Relaxed structures from a DFT study of a vacancy of O in GeO2 (P42/mnm)

They can include metastable forms and reference structures, such as a clean host or a free molecule. Learned potentials proposed many of the starting structures, and made any amorphous part.

A periodic cell (Ge48O95, charge +2), relaxed in HSE06:
143
Lattice="0 8.8155 8.5845 8.8155 0 -8.5845 0 8.8155 -8.5845" pbc="T T T"
O 7.443 7.478 -14.293
Ge 8.813 8.821 -14.299
O 7.961 9.688 -12.873
Ge 8.811 4.404 -11.446
O 7.441 7.481 -11.446
Ge 4.585 8.994 -11.446
O 5.823 10.232 -11.446
O 7.475 11.883 -11.446
Ge 8.77 13.179 -11.446
O 5.188 7.927 -10.065
O 3.519 9.597 -10.065
O 7.958 5.257 -10.019
Ge 6.618 6.593 -10.021
O 7.961 9.688 -10.018
Ge 6.642 11.051 -9.985
O 5.279 12.37 -10.018
O 8.007 14.1 -10.021
O 7.455 3.048 -8.592
Ge 4.415 4.416 -8.572
Ge 8.806 4.399 -8.592
O 5.747 5.768 -8.588
O 3.031 7.439 -8.57
O 7.443 7.478 -8.598
Ge 0.007 8.824 -8.572
Ge 4.392 8.8 -8.587
Ge 8.813 8.821 -8.592
O 1.36 10.155 -8.588
O 5.749 10.157 -8.603
O 3.07 11.852 -8.598
O 7.465 11.874 -8.568
Ge 8.786 13.195 -8.56
O 5.773 14.573 -8.588
O 7.485 16.279 -8.582
Ge 6.594 2.188 -7.167
O 7.946 5.251 -7.169
Ge 6.613 6.614 -7.156
O 5.251 7.957 -7.16
O 3.548 9.66 -7.16
O 7.958 9.672 -7.159
Ge 2.206 11.022 -7.156
O 5.263 12.366 -7.159
Ge 6.613 15.43 -7.15
O 7.958 0.856 -7.147
O 5.263 3.551 -7.147
O 3.554 5.264 -7.138
Ge 2.208 6.617 -7.083
O 0.855 7.963 -7.138
Ge 6.594 11.003 -7.14
O 7.946 14.066 -7.137
O 5.749 1.342 -5.704
O 3.07 3.036 -5.708
O 7.465 3.058 -5.738
Ge 4.413 4.406 -5.714
Ge 8.786 4.38 -5.746
O 1.347 5.755 -5.696
O 5.773 5.757 -5.719
O 3.062 7.47 -5.696
O 7.485 7.463 -5.724
Ge 4.41 8.818 -5.72
O 1.349 10.181 -5.718
O 5.752 10.161 -5.716
O 3.055 11.893 -5.724
O 7.455 11.863 -5.715
Ge 4.415 13.231 -5.735
Ge 8.806 13.215 -5.714
O 5.747 14.584 -5.718
Ge 6.642 2.235 -4.322
O 5.279 3.554 -4.289
O 3.56 5.256 -4.286
O 8.007 5.285 -4.285
Ge 2.201 6.61 -4.273
Ge 6.613 6.625 -4.293
O 0.848 7.969 -4.286
O 5.268 7.967 -4.29
O 7.976 9.649 -4.295
O 3.558 9.677 -4.29
Ge 2.216 11.022 -4.293
Ge 6.61 11.018 -4.288
O 0.876 12.415 -4.285
O 5.241 12.385 -4.295
O 3.544 14.145 -4.286
O 7.958 14.072 -4.287
Ge 6.618 15.409 -4.286
O 5.188 16.743 -4.242
O 3.073 3.034 -2.861
Ge 4.417 4.415 -2.861
O 1.346 5.755 -2.861
O 5.78 5.758 -2.861
O 3.058 7.467 -2.861
O 7.49 7.463 -2.861
Ge 0.006 8.825 -2.861
Ge 4.409 8.818 -2.861
O 1.349 10.189 -2.861
O 5.761 10.17 -2.861
O 3.054 11.898 -2.861
O 7.46 11.869 -2.861
Ge 4.401 13.226 -2.861
O 5.755 14.56 -2.861
O 1.497 14.721 -2.861
Ge 2.185 2.211 -1.436
O 0.848 3.551 -1.435
O 3.56 5.256 -1.436
Ge 2.201 6.61 -1.449
Ge 6.613 6.625 -1.429
O 0.848 7.969 -1.436
O 5.268 7.967 -1.432
O 7.976 9.649 -1.427
O 3.558 9.677 -1.432
Ge 2.216 11.022 -1.429
Ge 6.61 11.018 -1.434
O 0.876 12.415 -1.437
O 5.241 12.385 -1.427
O 3.544 14.145 -1.436
O 0.921 16.768 -1.436
Ge 2.093 15.317 -1.267
Ge 4.413 4.406 -0.008
O 1.347 5.755 -0.026
O 3.062 7.47 -0.026
Ge 4.41 8.818 -0.002
O 1.349 10.181 -0.004
O 5.752 10.161 -0.006
O 3.055 11.893 0.002
O 1.309 14.533 0.1
O 0.842 3.539 1.415
O 3.554 5.264 1.416
Ge 2.208 6.617 1.361
O 0.855 7.963 1.416
O 5.251 7.957 1.438
O 3.548 9.66 1.438
Ge 2.206 11.022 1.434
O 0.842 12.355 1.447
O 1.309 5.717 2.763
O 3.031 7.439 2.848
Ge 0.007 8.824 2.85
Ge 4.392 8.8 2.865
O 1.36 10.155 2.866
Ge 2.093 6.501 4.129
O 0.921 7.953 4.298
O 3.519 9.597 4.343
Ge 2.185 11.027 4.299
O 0.848 12.366 4.297
Ge 0.002 8.81 5.723
O 1.336 10.164 5.723

A periodic cell (Ge48O95), relaxed in HSE06:
143
Lattice="0 8.8155 8.5845 8.8155 0 -8.5845 0 8.8155 -8.5845" pbc="T T T"
O 7.462 7.464 -14.311
O 7.963 9.672 -12.878
O 7.473 7.461 -11.453
O 5.753 10.162 -11.465
Ge 4.38 8.789 -11.44
Ge 8.814 8.814 -11.449
O 7.47 11.88 -11.431
O 7.964 5.265 -10.017
Ge 6.613 6.618 -10.017
O 5.29 7.981 -10.026
O 3.572 9.699 -10.026
O 7.954 9.667 -10.017
Ge 6.582 10.991 -10.039
O 5.258 12.364 -10.017
O 7.998 14.099 -9.979
Ge 8.804 0.023 -8.584
O 7.465 3.059 -8.584
Ge 4.429 4.398 -8.584
O 5.766 5.762 -8.584
O 3.13 7.539 -8.584
O 7.472 7.465 -8.584
Ge 4.427 8.836 -8.584
Ge 8.812 8.812 -8.584
O 5.754 10.164 -8.584
O 7.425 11.834 -8.584
Ge 8.696 13.105 -8.584
O 5.764 14.565 -8.584
Ge 2.168 6.578 -7.261
O 7.953 0.866 -7.151
Ge 6.61 2.204 -7.153
O 5.272 3.547 -7.151
O 3.56 5.237 -7.171
O 7.964 5.265 -7.152
Ge 6.613 6.618 -7.151
O 0.827 7.969 -7.171
O 7.954 9.667 -7.152
Ge 2.208 11.022 -7.151
O 5.258 12.364 -7.152
O 7.998 14.099 -7.189
Ge 6.602 15.442 -7.158
O 5.29 7.981 -7.143
O 3.572 9.699 -7.143
Ge 6.582 10.991 -7.13
O 3.038 7.448 -5.769
O 5.755 1.349 -5.721
O 3.055 3.056 -5.727
O 7.467 3.06 -5.72
Ge 4.409 4.41 -5.727
O 1.342 5.751 -5.737
O 5.759 5.759 -5.724
O 7.473 7.461 -5.715
Ge 0 8.818 -5.726
Ge 4.38 8.789 -5.729
Ge 8.814 8.814 -5.719
O 1.35 10.169 -5.724
O 5.753 10.162 -5.704
O 3.052 11.883 -5.715
O 7.47 11.879 -5.738
Ge 4.405 13.224 -5.719
O 5.769 14.565 -5.731
Ge 6.615 2.209 -4.295
O 5.263 3.557 -4.294
O 3.558 5.265 -4.299
O 7.959 5.26 -4.286
Ge 2.206 6.615 -4.323
Ge 6.611 6.61 -4.291
O 0.856 7.967 -4.299
O 5.251 7.951 -4.294
O 3.542 9.66 -4.294
O 7.963 9.672 -4.29
Ge 2.201 11.02 -4.291
Ge 6.615 11.024 -4.289
O 0.851 12.368 -4.286
O 5.263 12.372 -4.29
O 3.558 14.081 -4.285
O 7.959 14.076 -4.298
Ge 2.206 15.431 -4.261
Ge 6.611 15.425 -4.293
O 5.251 16.767 -4.29
O 3.052 3.067 -2.869
Ge 0.004 4.413 -2.863
Ge 4.405 4.408 -2.865
O 5.769 5.749 -2.853
O 1.352 5.761 -2.873
O 3.054 7.464 -2.872
O 7.462 7.464 -2.858
Ge 4.404 8.813 -2.868
O 1.34 10.179 -2.853
O 5.755 10.164 -2.863
O 3.055 11.872 -2.858
O 7.467 11.876 -2.864
Ge 0.013 13.238 -2.86
Ge 4.409 13.225 -2.858
O 5.759 14.575 -2.86
O 1.342 14.566 -2.847
O 3.038 16.263 -2.816
Ge 2.208 2.207 -1.433
O 0.855 3.558 -1.433
O 3.557 5.264 -1.433
Ge 2.203 6.612 -1.438
Ge 6.602 6.627 -1.426
O 0.855 7.967 -1.433
O 5.252 7.959 -1.433
O 3.55 9.662 -1.433
O 7.954 9.682 -1.433
Ge 2.217 11.011 -1.426
Ge 6.61 11.02 -1.432
O 0.874 12.407 -1.395
O 5.272 12.363 -1.433
O 3.559 14.052 -1.413
O 0.827 16.784 -1.413
Ge 2.169 15.393 -1.323
O 1.353 1.36 0
O 3.056 3.066 0
Ge 0 4.409 0
Ge 4.402 4.406 0
O 1.352 5.761 0
O 3.055 7.465 0
O 7.443 7.484 0
Ge 4.404 8.814 0
O 1.34 10.173 0
O 5.753 10.163 0
O 3.074 11.852 0
O 0.855 3.558 1.433
O 3.557 5.264 1.433
Ge 2.203 6.612 1.439
O 0.855 7.967 1.433
O 5.252 7.959 1.433
O 3.55 9.662 1.433
Ge 2.217 11.011 1.427
O 0.874 12.407 1.395
Ge 0.004 4.413 2.863
O 1.352 5.761 2.874
O 3.054 7.464 2.872
Ge 4.404 8.813 2.868
O 1.34 10.179 2.853
Ge 0.013 13.238 2.86
O 0.856 7.967 4.3
O 3.542 9.66 4.294
Ge 2.201 11.02 4.291
O 0.851 12.368 4.287
Ge 0 8.818 5.727
O 1.35 10.168 5.725

A periodic cell (Ge48O95, charge +2), relaxed in DD-r2SCAN (24.9% exact exchange):
143
Lattice="0 8.7384 8.5328 8.7384 0 -8.5328 0 8.7384 -8.5328" pbc="T T T"
O 7.379 7.416 -14.205
Ge 8.736 8.744 -14.212
O 7.889 9.605 -12.795
Ge 8.733 4.365 -11.376
O 7.378 7.419 -11.376
Ge 4.542 8.912 -11.376
O 5.77 10.14 -11.376
O 7.415 11.785 -11.376
Ge 8.705 13.075 -11.376
O 7.885 5.213 -9.958
Ge 6.559 6.536 -9.96
O 5.144 7.854 -10.004
O 3.484 9.514 -10.004
O 7.889 9.605 -9.957
O 5.235 12.26 -9.957
O 7.933 13.979 -9.958
Ge 6.585 10.955 -9.927
O 5.694 10.065 -8.552
O 7.392 3.023 -8.539
Ge 4.376 4.376 -8.519
Ge 8.729 4.36 -8.54
O 5.692 5.715 -8.536
O 3.006 7.376 -8.517
O 7.38 7.415 -8.546
Ge 0.006 8.747 -8.519
Ge 4.352 8.722 -8.534
Ge 8.736 8.744 -8.54
O 1.345 10.063 -8.536
O 3.045 11.75 -8.546
O 7.401 11.771 -8.516
Ge 8.709 13.079 -8.506
O 5.719 14.443 -8.535
O 7.422 16.139 -8.53
O 7.885 0.851 -7.103
Ge 6.535 2.167 -7.122
O 5.219 3.517 -7.103
O 3.52 5.22 -7.094
O 7.873 5.208 -7.126
Ge 6.555 6.556 -7.112
O 0.849 7.89 -7.094
O 5.207 7.884 -7.116
O 3.514 9.577 -7.116
O 7.885 9.589 -7.116
Ge 2.186 10.925 -7.112
Ge 6.535 10.906 -7.097
O 5.219 12.255 -7.116
O 7.873 13.946 -7.093
Ge 6.555 15.295 -7.106
Ge 2.189 6.559 -7.04
O 5.694 1.326 -5.666
O 3.045 3.011 -5.672
O 7.401 3.033 -5.703
Ge 8.709 4.341 -5.712
Ge 4.374 4.367 -5.679
O 1.332 5.702 -5.661
O 5.719 5.704 -5.683
O 3.037 7.407 -5.661
O 7.422 7.4 -5.689
Ge 4.37 8.74 -5.684
O 1.334 10.089 -5.683
O 5.699 10.069 -5.681
O 3.03 11.792 -5.689
O 7.392 11.762 -5.68
Ge 4.376 13.114 -5.7
Ge 8.729 13.099 -5.678
O 5.692 14.453 -5.683
Ge 6.585 2.217 -4.292
O 5.235 3.521 -4.262
O 3.525 5.213 -4.259
O 7.933 5.241 -4.261
Ge 6.556 6.565 -4.266
O 0.842 7.896 -4.259
O 5.225 7.894 -4.263
O 3.524 9.595 -4.263
O 7.903 9.567 -4.269
Ge 2.195 10.926 -4.266
Ge 6.551 10.922 -4.262
O 0.871 12.303 -4.261
O 5.197 12.273 -4.269
O 3.51 14.025 -4.257
O 7.885 13.952 -4.261
Ge 6.559 15.274 -4.259
Ge 2.181 6.552 -4.247
O 5.144 16.592 -4.215
O 3.049 3.01 -2.843
Ge 4.378 4.376 -2.843
O 1.331 5.701 -2.843
O 5.726 5.704 -2.843
O 3.034 7.404 -2.843
O 7.427 7.399 -2.843
Ge 0.006 8.747 -2.843
Ge 4.37 8.74 -2.843
O 1.334 10.097 -2.843
O 5.708 10.078 -2.843
O 3.029 11.797 -2.843
O 7.397 11.767 -2.843
Ge 4.364 13.109 -2.843
O 5.703 14.429 -2.843
O 1.468 14.576 -2.843
Ge 2.166 2.191 -1.427
O 0.843 3.517 -1.425
O 3.525 5.213 -1.427
Ge 2.181 6.552 -1.439
Ge 6.556 6.565 -1.42
O 0.842 7.896 -1.427
O 5.225 7.894 -1.423
O 3.524 9.595 -1.423
O 7.903 9.567 -1.417
Ge 2.195 10.926 -1.42
Ge 6.551 10.922 -1.424
O 0.871 12.303 -1.425
O 5.197 12.273 -1.417
O 3.51 14.025 -1.429
O 0.917 16.618 -1.429
Ge 2.071 15.18 -1.26
Ge 4.374 4.367 -0.007
O 1.332 5.702 -0.025
O 3.037 7.407 -0.025
Ge 4.37 8.74 -0.002
O 1.334 10.089 -0.003
O 5.699 10.069 -0.005
O 3.03 11.792 0.003
O 1.294 14.403 0.101
O 0.837 3.505 1.407
O 3.52 5.22 1.408
Ge 2.189 6.559 1.354
O 0.849 7.89 1.408
O 5.207 7.884 1.43
O 3.514 9.577 1.43
Ge 2.186 10.925 1.426
O 0.837 12.243 1.44
O 1.294 5.665 2.746
O 3.006 7.376 2.831
Ge 0.006 8.746 2.833
Ge 4.352 8.722 2.848
O 1.345 10.063 2.85
Ge 2.071 6.442 4.107
O 0.917 7.88 4.276
O 3.484 9.514 4.318
Ge 2.166 10.929 4.274
O 0.843 12.255 4.272
Ge 0.001 8.734 5.69
O 1.32 10.074 5.69

A periodic cell (Ge48O95), relaxed in DD-r2SCAN (24.9% exact exchange):
143
Lattice="0 8.7384 8.5328 8.7384 0 -8.5328 0 8.7384 -8.5328" pbc="T T T"
O 7.401 7.402 -14.224
Ge 6.554 6.553 -12.799
O 7.892 9.59 -12.8
O 7.411 7.399 -11.383
Ge 4.343 8.713 -11.37
O 5.701 10.07 -11.393
O 7.408 11.778 -11.362
O 7.893 5.221 -9.956
Ge 6.556 6.559 -9.956
O 5.245 7.908 -9.963
O 3.538 9.615 -9.963
O 7.884 9.585 -9.956
Ge 6.528 10.897 -9.975
O 5.216 12.254 -9.956
O 7.924 13.977 -9.921
Ge 8.729 0.021 -8.532
O 7.404 3.035 -8.532
Ge 4.39 4.36 -8.532
O 5.714 5.708 -8.532
O 7.411 7.402 -8.532
O 3.1 7.469 -8.532
Ge 8.737 8.735 -8.532
Ge 4.388 8.757 -8.532
O 5.703 10.073 -8.532
O 7.368 11.737 -8.532
Ge 8.634 13.003 -8.532
O 5.712 14.436 -8.532
Ge 2.144 6.514 -7.222
O 7.884 0.86 -7.107
Ge 6.554 2.185 -7.109
O 5.228 3.515 -7.107
O 3.526 5.195 -7.127
O 7.893 5.221 -7.108
Ge 6.556 6.559 -7.108
O 0.826 7.895 -7.127
O 5.245 7.908 -7.101
O 3.538 9.615 -7.101
O 7.884 9.585 -7.109
Ge 2.19 10.926 -7.108
Ge 6.528 10.897 -7.089
O 5.216 12.254 -7.109
O 7.924 13.977 -7.143
Ge 6.546 15.307 -7.114
O 5.703 1.334 -5.686
O 3.032 3.032 -5.691
O 7.405 3.036 -5.685
Ge 4.371 4.372 -5.692
O 1.328 5.698 -5.704
O 5.707 5.706 -5.69
O 3.015 7.385 -5.735
O 7.411 7.399 -5.681
Ge 0.002 8.74 -5.692
Ge 4.343 8.713 -5.695
O 1.336 10.077 -5.69
O 5.701 10.07 -5.671
O 3.029 11.781 -5.681
O 7.408 11.778 -5.702
Ge 4.368 13.108 -5.685
O 5.717 14.436 -5.696
Ge 2.183 2.185 -4.267
Ge 6.557 2.189 -4.268
O 5.22 3.523 -4.267
O 3.525 5.222 -4.273
O 7.888 5.217 -4.26
Ge 2.189 6.559 -4.299
Ge 6.554 6.553 -4.265
O 0.852 7.895 -4.273
O 5.209 7.88 -4.268
O 3.51 9.579 -4.268
O 7.892 9.59 -4.264
Ge 2.183 10.923 -4.265
Ge 6.557 10.927 -4.263
O 0.848 12.257 -4.26
O 5.22 12.262 -4.264
O 3.525 13.96 -4.259
O 7.888 13.956 -4.271
O 5.209 16.618 -4.263
Ge 2.189 15.297 -4.233
O 3.029 3.042 -2.85
O 1.339 5.708 -2.857
O 3.032 7.401 -2.855
Ge 4.366 8.736 -2.85
Ge 0.005 4.375 -2.845
Ge 4.367 4.37 -2.847
O 5.717 5.697 -2.836
O 7.401 7.402 -2.84
Ge 0 8.737 -2.847
O 1.327 10.087 -2.836
O 5.703 10.073 -2.846
O 3.032 11.771 -2.84
O 7.405 11.775 -2.846
Ge 0.012 13.12 -2.843
Ge 4.371 13.11 -2.84
O 1.328 14.436 -2.828
O 5.707 14.445 -2.842
O 3.015 16.123 -2.797
Ge 2.19 2.188 -1.423
O 0.852 3.524 -1.424
O 3.525 5.221 -1.424
Ge 2.184 6.554 -1.43
Ge 6.546 6.568 -1.418
O 0.852 7.894 -1.424
O 5.211 7.887 -1.424
O 3.518 9.58 -1.424
O 7.884 9.598 -1.424
Ge 2.199 10.916 -1.418
Ge 6.554 10.924 -1.423
O 0.869 12.294 -1.388
O 5.228 12.253 -1.424
O 3.526 13.934 -1.404
O 0.826 16.634 -1.404
Ge 2.144 15.252 -1.31
O 1.338 1.345 0.001
O 3.032 3.042 0.001
Ge 0.002 4.371 0.001
Ge 4.365 4.368 0.001
O 1.338 5.708 0.001
O 3.032 7.402 0.001
O 7.383 7.42 0.001
Ge 4.367 8.737 0.001
O 1.328 10.081 0.001
O 5.702 10.072 0.001
O 3.051 11.752 0.001
O 0.852 3.524 1.425
O 3.525 5.221 1.425
Ge 2.184 6.554 1.431
O 0.852 7.894 1.425
O 5.211 7.887 1.425
O 3.518 9.58 1.425
Ge 2.199 10.916 1.419
O 0.869 12.294 1.389
Ge 0.005 4.374 2.847
Ge 0 8.737 2.848
O 1.327 10.087 2.837
Ge 0.012 13.12 2.844
O 1.339 5.708 2.858
O 3.032 7.401 2.856
Ge 4.366 8.736 2.852
O 0.852 7.895 4.274
O 3.51 9.579 4.269
O 0.848 12.257 4.261
Ge 0.002 8.74 5.693
O 1.336 10.077 5.691

A periodic cell (Ge48O95, charge +2), relaxed in r2SCAN:
143
Lattice="0 8.8232 8.6103 8.8232 0 -8.6103 0 8.8232 -8.6103" pbc="T T T"
O 7.45 7.486 -14.334
Ge 8.82 8.829 -14.341
O 7.967 9.696 -12.911
Ge 8.819 4.408 -11.479
O 7.449 7.489 -11.479
Ge 4.583 8.996 -11.479
O 5.824 10.237 -11.479
O 7.483 11.895 -11.479
Ge 8.783 13.196 -11.479
Ge 6.623 6.598 -10.05
O 5.192 7.93 -10.094
O 3.517 9.605 -10.094
O 7.964 5.262 -10.048
O 7.967 9.696 -10.047
Ge 6.647 11.06 -10.016
O 5.284 12.379 -10.047
O 8.011 14.114 -10.05
O 7.462 3.052 -8.616
Ge 4.419 4.419 -8.596
Ge 8.813 4.403 -8.617
O 5.75 5.772 -8.613
O 3.035 7.448 -8.593
O 7.45 7.486 -8.624
Ge 0.006 8.832 -8.596
Ge 4.395 8.807 -8.611
Ge 8.82 8.829 -8.618
O 1.359 10.163 -8.613
O 5.751 10.164 -8.629
O 3.074 11.862 -8.624
O 7.472 11.884 -8.594
Ge 8.794 13.207 -8.586
O 5.776 14.584 -8.613
O 7.493 16.294 -8.608
O 7.963 0.858 -7.168
Ge 6.6 2.189 -7.187
O 5.268 3.552 -7.168
O 3.555 5.268 -7.158
O 7.952 5.257 -7.19
Ge 6.619 6.62 -7.177
O 0.856 7.968 -7.158
O 5.257 7.962 -7.18
O 3.55 9.669 -7.18
O 7.963 9.681 -7.18
Ge 2.207 11.031 -7.177
Ge 6.6 11.012 -7.161
O 5.269 12.376 -7.18
O 7.952 14.08 -7.158
Ge 6.619 15.443 -7.171
Ge 2.209 6.622 -7.105
O 7.472 3.061 -5.754
Ge 8.794 4.384 -5.762
Ge 4.419 13.242 -5.752
O 5.751 1.341 -5.719
O 3.074 3.039 -5.724
Ge 4.416 4.41 -5.73
O 1.346 5.759 -5.713
O 5.776 5.761 -5.735
O 3.065 7.477 -5.712
O 7.493 7.471 -5.74
Ge 4.413 8.825 -5.736
O 1.348 10.189 -5.735
O 5.756 10.168 -5.733
O 3.058 11.905 -5.74
O 7.462 11.875 -5.732
Ge 8.814 13.226 -5.731
O 5.75 14.595 -5.735
Ge 6.647 2.237 -4.332
O 5.284 3.556 -4.301
O 3.561 5.262 -4.298
O 8.011 5.291 -4.298
Ge 2.203 6.615 -4.285
Ge 6.619 6.629 -4.305
O 0.849 7.974 -4.298
O 5.273 7.972 -4.302
O 3.56 9.686 -4.302
O 7.982 9.659 -4.307
Ge 2.217 11.031 -4.305
Ge 6.615 11.028 -4.301
O 0.878 12.424 -4.298
O 5.246 12.394 -4.307
O 7.964 14.086 -4.3
O 3.547 14.159 -4.296
Ge 6.624 15.422 -4.298
O 5.192 16.753 -4.254
O 3.076 3.038 -2.869
Ge 4.42 4.418 -2.869
O 1.346 5.758 -2.869
O 5.783 5.761 -2.869
O 3.062 7.474 -2.869
O 7.496 7.47 -2.869
Ge 0.006 8.832 -2.869
Ge 4.412 8.825 -2.869
O 1.349 10.195 -2.869
O 5.765 10.177 -2.869
O 3.057 11.909 -2.869
O 7.468 11.88 -2.869
Ge 4.405 13.237 -2.869
O 5.762 14.569 -2.869
O 1.485 14.721 -2.869
Ge 2.203 6.615 -1.452
Ge 2.186 2.213 -1.44
O 0.85 3.553 -1.438
O 3.561 5.262 -1.44
Ge 6.619 6.629 -1.433
O 0.849 7.974 -1.44
O 5.273 7.972 -1.436
O 3.56 9.686 -1.436
O 7.982 9.659 -1.43
Ge 2.217 11.031 -1.433
Ge 6.615 11.028 -1.437
O 0.878 12.424 -1.439
O 5.246 12.394 -1.43
O 3.547 14.159 -1.442
O 0.923 16.782 -1.442
Ge 2.096 15.332 -1.275
Ge 4.416 4.41 -0.007
O 1.346 5.759 -0.025
O 3.065 7.477 -0.025
Ge 4.413 8.825 -0.002
O 1.348 10.189 -0.003
O 5.756 10.168 -0.005
O 3.058 11.905 0.003
O 1.31 14.546 0.098
O 0.844 3.541 1.421
O 3.555 5.268 1.421
Ge 2.209 6.622 1.367
O 0.856 7.968 1.421
O 5.257 7.962 1.442
O 3.55 9.669 1.442
Ge 2.207 11.031 1.439
O 0.844 12.365 1.452
O 1.31 5.722 2.775
O 3.035 7.448 2.855
Ge 0.006 8.832 2.858
Ge 4.395 8.807 2.874
O 1.359 10.163 2.875
Ge 2.096 6.508 4.147
O 0.923 7.959 4.314
Ge 2.186 11.036 4.313
O 0.85 12.376 4.311
O 3.517 9.605 4.356
Ge 0.001 8.818 5.741
O 1.333 10.174 5.741

A periodic cell (Ge48O95), relaxed in r2SCAN:
143
Lattice="0 8.8232 8.6103 8.8232 0 -8.6103 0 8.8232 -8.6103" pbc="T T T"
O 7.471 7.472 -14.353
O 7.97 9.682 -12.916
O 7.482 7.469 -11.487
Ge 4.387 8.799 -11.474
O 5.758 10.17 -11.497
O 7.479 11.891 -11.465
O 5.295 7.986 -10.055
O 3.574 9.707 -10.055
Ge 6.591 11.003 -10.067
O 7.97 5.27 -10.046
Ge 6.62 6.623 -10.047
O 7.962 9.678 -10.046
O 5.266 12.374 -10.046
O 8.004 14.114 -10.012
Ge 8.812 0.023 -8.61
O 7.473 3.062 -8.61
Ge 4.434 4.401 -8.61
O 5.77 5.766 -8.61
O 3.129 7.541 -8.61
O 7.48 7.473 -8.61
Ge 4.431 8.844 -8.61
Ge 8.821 8.82 -8.61
O 5.76 10.173 -8.61
O 7.438 11.85 -8.61
Ge 8.715 13.127 -8.61
O 5.768 14.577 -8.61
Ge 2.172 6.584 -7.276
O 7.96 0.868 -7.172
Ge 6.617 2.206 -7.174
O 5.279 3.549 -7.172
O 3.563 5.243 -7.192
O 7.97 5.27 -7.173
Ge 6.62 6.623 -7.173
O 0.831 7.975 -7.192
O 5.295 7.986 -7.165
O 3.574 9.707 -7.165
O 7.962 9.678 -7.173
Ge 2.211 11.032 -7.173
Ge 6.591 11.003 -7.153
O 5.266 12.374 -7.173
O 8.004 14.114 -7.207
Ge 6.609 15.456 -7.179
O 3.043 7.455 -5.784
O 7.479 11.891 -5.754
O 5.76 1.349 -5.737
O 3.06 3.06 -5.743
O 7.475 3.064 -5.737
Ge 4.414 4.413 -5.743
O 1.342 5.755 -5.749
O 5.763 5.763 -5.741
O 7.482 7.469 -5.733
Ge 0.001 8.826 -5.743
Ge 4.387 8.799 -5.745
O 1.351 10.175 -5.741
O 5.758 10.17 -5.722
O 3.057 11.894 -5.733
Ge 4.41 13.235 -5.737
O 5.774 14.576 -5.748
Ge 6.621 2.21 -4.307
O 5.27 3.558 -4.306
O 3.561 5.271 -4.311
O 7.965 5.266 -4.3
Ge 2.209 6.622 -4.333
Ge 6.617 6.616 -4.304
O 0.859 7.973 -4.311
O 5.258 7.958 -4.306
O 3.545 9.67 -4.306
O 7.97 9.682 -4.303
Ge 2.204 11.029 -4.304
Ge 6.621 11.034 -4.302
O 0.854 12.377 -4.3
O 5.27 12.382 -4.303
O 3.561 14.094 -4.298
O 7.965 14.089 -4.309
Ge 2.209 15.445 -4.276
Ge 6.617 15.439 -4.305
O 5.258 16.781 -4.303
O 3.057 3.07 -2.876
Ge 0.004 4.416 -2.87
Ge 4.41 4.412 -2.872
O 1.353 5.765 -2.88
O 5.774 5.753 -2.861
O 3.059 7.472 -2.879
O 7.471 7.472 -2.866
Ge 0 8.822 -2.872
Ge 4.409 8.821 -2.876
O 1.341 10.187 -2.861
O 5.76 10.172 -2.872
O 3.06 11.883 -2.866
O 7.475 11.887 -2.872
Ge 0.013 13.248 -2.87
Ge 4.414 13.236 -2.867
O 1.342 14.577 -2.86
O 5.763 14.587 -2.868
O 3.043 16.278 -2.825
Ge 2.211 2.209 -1.436
O 0.858 3.559 -1.436
O 3.56 5.27 -1.436
Ge 2.205 6.617 -1.442
Ge 6.609 6.632 -1.431
O 0.858 7.972 -1.436
O 5.259 7.965 -1.437
O 3.553 9.671 -1.437
O 7.96 9.691 -1.437
Ge 2.22 11.021 -1.431
Ge 6.617 11.029 -1.436
O 0.879 12.416 -1.402
O 5.279 12.372 -1.437
O 3.562 14.067 -1.417
O 0.831 16.798 -1.417
Ge 2.172 15.407 -1.333
O 1.354 1.359 0.001
O 3.061 3.069 0.001
Ge 0.001 4.413 0.001
Ge 4.408 4.41 0.001
O 1.352 5.765 0.001
O 3.06 7.473 0.001
O 7.452 7.492 0.001
Ge 4.409 8.822 0.001
O 1.342 10.181 0.001
O 5.758 10.17 0.001
O 3.08 11.864 0.001
O 0.858 3.559 1.437
O 3.56 5.27 1.438
Ge 2.205 6.617 1.443
O 0.858 7.972 1.438
O 5.259 7.965 1.438
O 3.553 9.672 1.438
Ge 2.22 11.021 1.432
O 0.878 12.416 1.403
Ge 0.004 4.416 2.872
O 1.353 5.765 2.881
O 3.059 7.472 2.881
Ge 0 8.822 2.874
Ge 4.409 8.821 2.877
O 1.341 10.186 2.863
Ge 0.013 13.248 2.871
O 0.859 7.973 4.312
O 3.545 9.67 4.308
Ge 2.204 11.029 4.305
O 0.854 12.377 4.302
Ge 0.001 8.826 5.744
O 1.351 10.175 5.743
